Relaxed crystal structures

Sr2Ge (Pnma), relaxed in PBE:
{"group": "Pnma", "cell": {"a": 8.184, "b": 5.19, "c": 9.664}, "sites": [["Sr", "4c", 0.018, 0.25, 0.1733], ["Sr", "4c", 0.1503, 0.25, 0.5783], ["Ge", "4c", 0.2521, 0.25, 0.8983]]}

LaSCl (Pnma), relaxed in PBE:
{"group": "Pnma", "cell": {"a": 7.61, "b": 4.624, "c": 8.616}, "sites": [["Cl", "4c", 0.0212, 0.25, 0.1602], ["S", "4c", 0.1481, 0.25, 0.5798], ["La", "4c", 0.2744, 0.25, 0.8973]]}

LaHO (Pnma), relaxed in PBE:
{"group": "Pnma", "cell": {"a": 6.443, "b": 3.918, "c": 7.089}, "sites": [["H", "4c", 0.0289, 0.25, 0.1683], ["O", "4c", 0.1506, 0.25, 0.5794], ["La", "4c", 0.2779, 0.25, 0.8979]]}

ZrOSe (Pnma), relaxed in PBE:
{"group": "Pnma", "cell": {"a": 6.446, "b": 3.595, "c": 8.699}, "sites": [["Se", "4c", 0.0321, 0.25, 0.1709], ["O", "4c", 0.1284, 0.25, 0.5282], ["Zr", "4c", 0.3122, 0.25, 0.915]]}
